Relaxed structures from a DFT study of C2F4 adsorbed on α-cristobalite SiO2(101) with 4.9 single silanols per nm²

They can include metastable forms and reference structures, such as a clean host or a free molecule. Learned potentials proposed many of the starting structures, and made any amorphous part.

A slab (C2F4H16O64Si32), relaxed in r2SCAN+rVV10 with the first 40 atoms held:
118
Lattice="12.8567 0 0 -2.0524 12.6918 0 0 0 29" pbc="T T F"
H 7.08 2.814 5
H 3.353 5.987 5
H -0.375 9.16 5
H 8.755 12.333 5
H 1.73 0.184 5.474
H 10.859 3.357 5.474
H 7.132 6.53 5.474
H 3.405 9.703 5.474
O 5.86 1.102 6.332
O 2.133 4.275 6.332
O 11.262 7.448 6.332
O 7.535 10.621 6.332
Si 6.589 2.542 6.355
Si 2.862 5.715 6.355
Si -0.866 8.888 6.355
Si 8.264 12.061 6.355
Si 2.254 0.294 6.843
O 9.267 0.518 6.773
Si 11.383 3.467 6.843
O 5.539 3.691 6.773
Si 7.656 6.64 6.843
O 1.812 6.864 6.773
Si 3.929 9.813 6.843
O 10.941 10.037 6.773
O 0 2.816 6.898
O 9.129 5.989 6.898
O 5.402 9.162 6.898
O 1.675 12.335 6.898
Si 5.232 0.017 7.345
O 2.383 1.84 7.29
Si 1.505 3.19 7.345
O 11.512 5.013 7.29
Si 10.634 6.363 7.345
O 7.785 8.186 7.29
Si 6.907 9.536 7.345
O 4.058 11.358 7.29
O 7.806 2.577 7.414
O 4.078 5.75 7.414
O 0.351 8.923 7.414
O 9.48 12.096 7.414
Si 1.651 8.067 7.849
Si 9.105 1.718 7.853
O 10.407 2.674 7.864
Si 5.378 4.891 7.856
O 6.68 5.847 7.864
O 2.954 9.021 7.863
Si 10.779 11.237 7.852
O -0.775 12.194 7.863
O 5.273 0.664 8.817
O 1.507 3.817 8.835
O 10.648 6.999 8.827
O 6.926 10.18 8.823
O 8.907 1.141 9.349
O 10.59 10.654 9.347
O 5.185 4.326 9.359
O 1.458 7.506 9.35
Si 4.572 0.429 10.242
O 9.171 5.353 10.249
O 5.475 8.52 10.246
O 1.712 11.717 10.208
O 0.027 2.204 10.288
Si 0.839 3.605 10.288
Si 9.964 6.766 10.265
Si 6.251 9.942 10.264
O 3.564 1.653 10.539
O -0.14 4.842 10.628
O 8.954 7.984 10.587
O 5.227 11.148 10.59
Si 9.369 1.353 10.888
Si 5.645 4.534 10.9
Si 1.93 7.744 10.881
Si 11.054 10.882 10.883
O 10.834 0.736 11.143
O 3.395 7.125 11.131
O -0.328 10.281 11.143
O 7.116 3.928 11.157
O 2.062 9.313 11.244
O -1.688 12.451 11.233
O 9.488 2.921 11.253
O 5.754 6.098 11.284
O 5.714 0.436 11.387
Si 12.376 1.127 11.398
O 2.005 3.6 11.416
Si 8.666 4.302 11.385
O 11.115 6.786 11.4
Si 4.942 7.489 11.385
O 7.409 9.971 11.393
Si 1.215 10.681 11.359
Si 3.332 2.728 11.728
Si 8.73 9.103 11.741
Si 4.987 12.267 11.74
O 8.304 0.577 11.831
O 4.587 3.746 11.843
Si -0.391 5.975 11.763
O 0.861 6.994 11.83
O 10.003 10.097 11.83
O 8.903 4.976 12.85
O 5.163 8.178 12.846
O 1.452 11.392 12.81
O 12.572 1.746 12.885
O 3.025 1.933 13.116
H 3.308 1.012 13.18
H 0.617 1.77 13.23
H 9.798 4.9 13.206
O -0.726 5.309 13.206
H 6.063 8.119 13.198
O 8.379 8.378 13.157
H 2.354 11.335 13.156
O 4.63 11.539 13.152
H 8.789 7.525 13.338
H 5.01 10.669 13.315
H -0.102 4.688 13.593
F 2.741 5.906 13.748
C 3.337 5.025 14.523
F 4.616 5.266 14.704
F 1.412 3.768 14.849
C 2.702 3.999 15.06
F 3.261 3.107 15.839

A slab (C2F4H16O64Si32), relaxed in r2SCAN+rVV10 with the first 40 atoms held:
118
Lattice="12.8567 0 0 -2.0524 12.6918 0 0 0 29" pbc="T T F"
H 7.08 2.814 5
H 3.353 5.987 5
H -0.375 9.16 5
H 8.755 12.333 5
H 1.73 0.184 5.474
H 10.859 3.357 5.474
H 7.132 6.53 5.474
H 3.405 9.703 5.474
O 5.86 1.102 6.332
O 2.133 4.275 6.332
O 11.262 7.448 6.332
O 7.535 10.621 6.332
Si 6.589 2.542 6.355
Si 2.862 5.715 6.355
Si -0.866 8.888 6.355
Si 8.264 12.061 6.355
Si 2.254 0.294 6.843
O 9.267 0.518 6.773
Si 11.383 3.467 6.843
O 5.539 3.691 6.773
Si 7.656 6.64 6.843
O 1.812 6.864 6.773
Si 3.929 9.813 6.843
O 10.941 10.037 6.773
O 0 2.816 6.898
O 9.129 5.989 6.898
O 5.402 9.162 6.898
O 1.675 12.335 6.898
Si 5.232 0.017 7.345
O 2.383 1.84 7.29
Si 1.505 3.19 7.345
O 11.512 5.013 7.29
Si 10.634 6.363 7.345
O 7.785 8.186 7.29
Si 6.907 9.536 7.345
O 4.058 11.358 7.29
O 7.806 2.577 7.414
O 4.078 5.75 7.414
O 0.351 8.923 7.414
O 9.48 12.096 7.414
Si 9.107 1.719 7.853
O 10.407 2.676 7.863
Si 5.378 4.891 7.853
O 6.679 5.848 7.863
Si 1.651 8.064 7.854
O 2.952 9.021 7.863
Si 10.78 11.239 7.853
O -0.774 12.194 7.863
O 5.246 0.654 8.826
O 1.525 3.839 8.82
O 10.652 7.006 8.823
O 6.913 10.177 8.825
O 5.188 4.311 9.348
O 8.926 1.147 9.353
O 1.459 7.49 9.353
O 10.59 10.676 9.356
O 0.047 2.183 10.218
O 9.162 5.37 10.238
O 5.427 8.54 10.248
Si 4.563 0.423 10.265
Si 0.837 3.6 10.253
Si 9.966 6.777 10.26
Si 6.229 9.947 10.265
O 1.718 11.702 10.251
O 3.551 1.64 10.587
O -0.181 4.81 10.579
O 8.964 8 10.583
O 5.232 11.173 10.598
Si 9.38 1.379 10.892
Si 5.645 4.537 10.887
Si 1.914 7.706 10.894
Si 11.045 10.893 10.896
O 10.848 0.772 11.175
O 9.497 2.949 11.247
O 7.116 3.933 11.157
O 5.761 6.107 11.239
O 3.383 7.101 11.161
O -0.345 10.284 11.164
O 2.025 9.274 11.261
O -1.692 12.461 11.272
O 5.718 0.448 11.398
Si 12.4 1.156 11.374
O 1.99 3.617 11.387
Si 8.662 4.323 11.379
O 11.12 6.786 11.394
Si 4.932 7.484 11.384
O 7.387 9.955 11.392
Si 1.206 10.657 11.39
Si 3.316 2.758 11.738
Si -0.414 5.92 11.739
Si 8.718 9.107 11.743
Si 4.998 12.293 11.748
O 8.315 0.605 11.831
O 4.584 3.758 11.829
O 0.853 6.92 11.832
O 9.975 10.122 11.833
O -0.205 1.869 12.819
O 8.901 5.004 12.84
O 5.175 8.143 12.852
O 1.443 11.336 12.852
O -0.762 5.179 13.147
H 0.698 1.815 13.165
O 2.958 2.034 13.153
H 9.806 4.954 13.177
H 6.085 8.11 13.179
O 8.381 8.367 13.154
H 2.346 11.282 13.195
O 4.652 11.588 13.174
H 3.361 1.179 13.338
H -0.394 4.3 13.293
H 8.767 7.498 13.307
H 5.146 10.802 13.423
F 7.887 11.386 13.896
F 10.272 0.81 14.386
C 8.731 12.293 14.351
F 10.454 10.779 14.725
C 9.958 11.996 14.748
F 0.001 0.196 15.219

A slab (C2F4H16O64Si32), relaxed in r2SCAN+rVV10 with the first 40 atoms held:
118
Lattice="12.8567 0 0 -2.0524 12.6918 0 0 0 29" pbc="T T F"
H 7.08 2.814 5
H 3.353 5.987 5
H -0.375 9.16 5
H 8.755 12.333 5
H 1.73 0.184 5.474
H 10.859 3.357 5.474
H 7.132 6.53 5.474
H 3.405 9.703 5.474
O 5.86 1.102 6.332
O 2.133 4.275 6.332
O 11.262 7.448 6.332
O 7.535 10.621 6.332
Si 6.589 2.542 6.355
Si 2.862 5.715 6.355
Si -0.866 8.888 6.355
Si 8.264 12.061 6.355
Si 2.254 0.294 6.843
O 9.267 0.518 6.773
Si 11.383 3.467 6.843
O 5.539 3.691 6.773
Si 7.656 6.64 6.843
O 1.812 6.864 6.773
Si 3.929 9.813 6.843
O 10.941 10.037 6.773
O 0 2.816 6.898
O 9.129 5.989 6.898
O 5.402 9.162 6.898
O 1.675 12.335 6.898
Si 5.232 0.017 7.345
O 2.383 1.84 7.29
Si 1.505 3.19 7.345
O 11.512 5.013 7.29
Si 10.634 6.363 7.345
O 7.785 8.186 7.29
Si 6.907 9.536 7.345
O 4.058 11.358 7.29
O 7.806 2.577 7.414
O 4.078 5.75 7.414
O 0.351 8.923 7.414
O 9.48 12.096 7.414
Si 9.106 1.718 7.854
O 10.407 2.675 7.864
Si 5.378 4.892 7.853
O 6.679 5.848 7.863
Si 1.652 8.065 7.853
O 2.952 9.023 7.862
Si 10.78 11.238 7.853
O -0.775 12.194 7.863
O 5.248 0.659 8.824
O 1.51 3.834 8.823
O 10.648 7.004 8.824
O 6.924 10.186 8.819
O 10.589 10.659 9.349
O 8.916 1.145 9.353
O 5.187 4.323 9.354
O 1.477 7.492 9.353
O 0.022 2.2 10.246
O 9.159 5.366 10.243
O 5.435 8.545 10.224
O 1.697 11.729 10.247
Si 4.561 0.44 10.262
Si 0.823 3.608 10.261
Si 9.957 6.777 10.259
Si 6.233 9.957 10.253
O 3.566 1.67 10.581
O -0.175 4.834 10.59
O 8.949 7.998 10.576
O 5.223 11.173 10.576
Si 9.368 1.37 10.894
Si 5.64 4.552 10.894
Si 1.921 7.731 10.894
Si 11.043 10.888 10.889
O 10.836 0.765 11.169
O 7.106 3.943 11.169
O 5.761 6.123 11.248
O 3.388 7.127 11.191
O 2.038 9.302 11.24
O -0.344 10.284 11.163
O -1.698 12.459 11.238
O 9.479 2.94 11.252
O 5.714 0.449 11.397
Si 12.385 1.147 11.385
O 1.981 3.619 11.388
Si 8.657 4.321 11.385
O 11.108 6.797 11.396
Si 4.942 7.507 11.375
O 7.386 9.971 11.387
Si 1.202 10.675 11.383
Si 3.313 2.774 11.742
Si -0.413 5.952 11.742
Si 8.713 9.11 11.732
Si 4.987 12.279 11.739
O 8.305 0.59 11.834
O 4.57 3.791 11.841
O 0.846 6.961 11.825
O 9.98 10.11 11.83
O 8.903 5.002 12.845
O 5.214 8.2 12.826
O 1.443 11.347 12.848
O -0.221 1.809 12.85
H 6.129 8.165 13.143
O 8.352 8.376 13.142
O 4.64 11.538 13.147
H 0.69 1.78 13.172
O 2.97 2.034 13.151
H 9.808 4.952 13.181
O -0.761 5.239 13.163
H 2.347 11.29 13.188
H 3.37 1.174 13.318
H 8.752 7.518 13.319
H 5.033 10.674 13.311
H -0.278 4.441 13.4
F 2.409 5.109 13.808
F 2.572 7.842 14.255
C 3.344 5.67 14.551
C 3.415 6.972 14.768
F 4.19 4.801 15.061
F 4.336 7.524 15.528

A slab (C2F4H16O64Si32), relaxed in r2SCAN+rVV10 with the first 40 atoms held:
118
Lattice="12.8567 0 0 -2.0524 12.6918 0 0 0 29" pbc="T T F"
H 7.08 2.814 5
H 3.353 5.987 5
H -0.375 9.16 5
H 8.755 12.333 5
H 1.73 0.184 5.474
H 10.859 3.357 5.474
H 7.132 6.53 5.474
H 3.405 9.703 5.474
O 5.86 1.102 6.332
O 2.133 4.275 6.332
O 11.262 7.448 6.332
O 7.535 10.621 6.332
Si 6.589 2.542 6.355
Si 2.862 5.715 6.355
Si -0.866 8.888 6.355
Si 8.264 12.061 6.355
Si 2.254 0.294 6.843
O 9.267 0.518 6.773
Si 11.383 3.467 6.843
O 5.539 3.691 6.773
Si 7.656 6.64 6.843
O 1.812 6.864 6.773
Si 3.929 9.813 6.843
O 10.941 10.037 6.773
O 0 2.816 6.898
O 9.129 5.989 6.898
O 5.402 9.162 6.898
O 1.675 12.335 6.898
Si 5.232 0.017 7.345
O 2.383 1.84 7.29
Si 1.505 3.19 7.345
O 11.512 5.013 7.29
Si 10.634 6.363 7.345
O 7.785 8.186 7.29
Si 6.907 9.536 7.345
O 4.058 11.358 7.29
O 7.806 2.577 7.414
O 4.078 5.75 7.414
O 0.351 8.923 7.414
O 9.48 12.096 7.414
Si 9.106 1.72 7.851
O 10.407 2.675 7.864
Si 5.378 4.891 7.853
O 6.679 5.848 7.863
Si 1.651 8.064 7.854
O 2.952 9.021 7.863
Si 10.78 11.238 7.854
O -0.775 12.194 7.863
O 5.247 0.659 8.823
O 1.526 3.839 8.82
O 10.648 7.003 8.825
O 6.912 10.177 8.825
O 5.192 4.308 9.348
O 8.917 1.148 9.35
O 1.461 7.489 9.353
O 10.593 10.675 9.358
O 0.047 2.186 10.216
O 1.726 11.702 10.247
Si 4.564 0.427 10.261
Si 0.839 3.601 10.254
O 9.169 5.365 10.251
Si 9.969 6.775 10.265
O 5.437 8.539 10.256
Si 6.234 9.949 10.268
O 3.549 1.64 10.584
O -0.177 4.811 10.58
O 8.966 7.997 10.592
O 5.232 11.171 10.602
Si 9.381 1.372 10.885
Si 5.649 4.533 10.886
Si 1.92 7.705 10.893
Si 11.052 10.895 10.897
O 10.85 0.762 11.152
O 7.119 3.927 11.158
O 5.766 6.103 11.236
O 3.389 7.099 11.158
O -0.336 10.288 11.163
O 9.5 2.939 11.255
O 2.031 9.273 11.258
O -1.685 12.464 11.265
O 5.723 0.458 11.39
Si 12.399 1.154 11.366
O 1.992 3.616 11.389
Si 8.665 4.316 11.387
O 11.126 6.789 11.396
Si 4.937 7.48 11.387
O 7.398 9.965 11.391
Si 1.215 10.658 11.387
Si 3.318 2.756 11.738
Si -0.408 5.921 11.741
Si 8.724 9.112 11.745
Si 4.996 12.295 11.747
O 8.325 0.594 11.832
O 4.586 3.756 11.828
O 0.859 6.921 11.833
O 9.987 10.119 11.837
O -0.23 1.868 12.814
O 1.46 11.338 12.848
O 8.903 4.986 12.853
O 5.176 8.13 12.859
O -0.759 5.181 13.148
H 0.662 1.793 13.182
O 2.968 2.029 13.152
H 9.81 4.947 13.185
H 6.087 8.11 13.182
O 8.379 8.383 13.16
H 2.366 11.285 13.184
O 4.627 11.601 13.172
H 3.37 1.171 13.329
H -0.393 4.301 13.295
H 8.777 7.523 13.331
H 5.158 10.856 13.468
F 7.631 11.466 13.969
F 9.669 12.176 14.368
C 8.388 12.469 14.375
C 9.949 0.946 14.754
F 8.663 1.219 14.768
F 10.695 1.946 15.17

A slab (C2F4H16O64Si32), relaxed in r2SCAN+rVV10 with the first 40 atoms held:
118
Lattice="12.8567 0 0 -2.0524 12.6918 0 0 0 29" pbc="T T F"
H 7.08 2.814 5
H 3.353 5.987 5
H -0.375 9.16 5
H 8.755 12.333 5
H 1.73 0.184 5.474
H 10.859 3.357 5.474
H 7.132 6.53 5.474
H 3.405 9.703 5.474
O 5.86 1.102 6.332
O 2.133 4.275 6.332
O 11.262 7.448 6.332
O 7.535 10.621 6.332
Si 6.589 2.542 6.355
Si 2.862 5.715 6.355
Si -0.866 8.888 6.355
Si 8.264 12.061 6.355
Si 2.254 0.294 6.843
O 9.267 0.518 6.773
Si 11.383 3.467 6.843
O 5.539 3.691 6.773
Si 7.656 6.64 6.843
O 1.812 6.864 6.773
Si 3.929 9.813 6.843
O 10.941 10.037 6.773
O 0 2.816 6.898
O 9.129 5.989 6.898
O 5.402 9.162 6.898
O 1.675 12.335 6.898
Si 5.232 0.017 7.345
O 2.383 1.84 7.29
Si 1.505 3.19 7.345
O 11.512 5.013 7.29
Si 10.634 6.363 7.345
O 7.785 8.186 7.29
Si 6.907 9.536 7.345
O 4.058 11.358 7.29
O 7.806 2.577 7.414
O 4.078 5.75 7.414
O 0.351 8.923 7.414
O 9.48 12.096 7.414
Si 9.097 1.716 7.841
Si 5.382 4.894 7.848
O 10.41 2.663 7.868
O 6.681 5.851 7.862
Si 1.652 8.066 7.857
O 2.953 9.022 7.861
Si 10.779 11.237 7.856
O -0.778 12.199 7.864
O 5.261 0.676 8.817
O 10.688 7.031 8.812
O 6.945 10.195 8.816
O 1.473 3.736 8.867
O 8.82 1.105 9.305
O 5.216 4.321 9.348
O 1.487 7.501 9.363
O 10.607 10.675 9.363
O 9.323 5.339 10.233
O 5.491 8.55 10.23
O 1.75 11.737 10.244
Si 4.619 0.441 10.271
Si 10.051 6.78 10.269
Si 6.289 9.956 10.265
Si 0.93 3.635 10.381
O 3.627 1.666 10.634
O 8.994 7.953 10.606
O 5.281 11.164 10.615
O 0.129 2.253 10.66
O -0.051 4.876 10.671
Si 9.386 1.315 10.8
Si 5.775 4.57 10.85
O 10.856 0.645 10.872
Si 1.994 7.742 10.888
Si 11.095 10.848 10.9
O 9.585 2.878 11.125
O 7.241 3.949 11.059
O 3.459 7.11 11.128
O -0.277 10.264 11.118
O 5.872 6.138 11.2
O 2.128 9.316 11.227
Si 8.795 4.268 11.333
O -1.67 12.412 11.325
O 5.786 0.453 11.387
O 2.192 3.729 11.392
O 11.212 6.842 11.393
Si 5.007 7.491 11.363
O 7.459 9.959 11.382
Si 1.262 10.67 11.371
Si 12.31 1.026 11.451
Si 3.489 2.832 11.744
O 8.383 0.582 11.834
O 4.768 3.795 11.845
Si -0.322 6.006 11.807
Si 8.764 9.08 11.75
O 10.058 10.045 11.843
Si 5.05 12.285 11.762
O 0.944 7.01 11.876
O 9.022 4.872 12.822
O 5.241 8.141 12.835
O 1.463 11.351 12.836
O 3.24 2.178 13.223
H 9.914 4.804 13.189
O -0.682 5.329 13.233
H 6.144 8.083 13.179
O 8.383 8.38 13.169
H 2.352 11.298 13.211
O 4.687 11.594 13.186
H 3.289 1.219 13.318
C 11.944 1.357 13.317
F 11.039 2.391 13.432
H 8.873 7.598 13.44
H 5.158 10.796 13.443
H -0.145 4.599 13.574
F 11.31 0.228 13.766
H 1.766 2.697 13.824
O 0.803 2.865 13.993
F 1.116 0.662 14.263
C 0.212 1.685 14.302
F 12.57 1.721 15.555
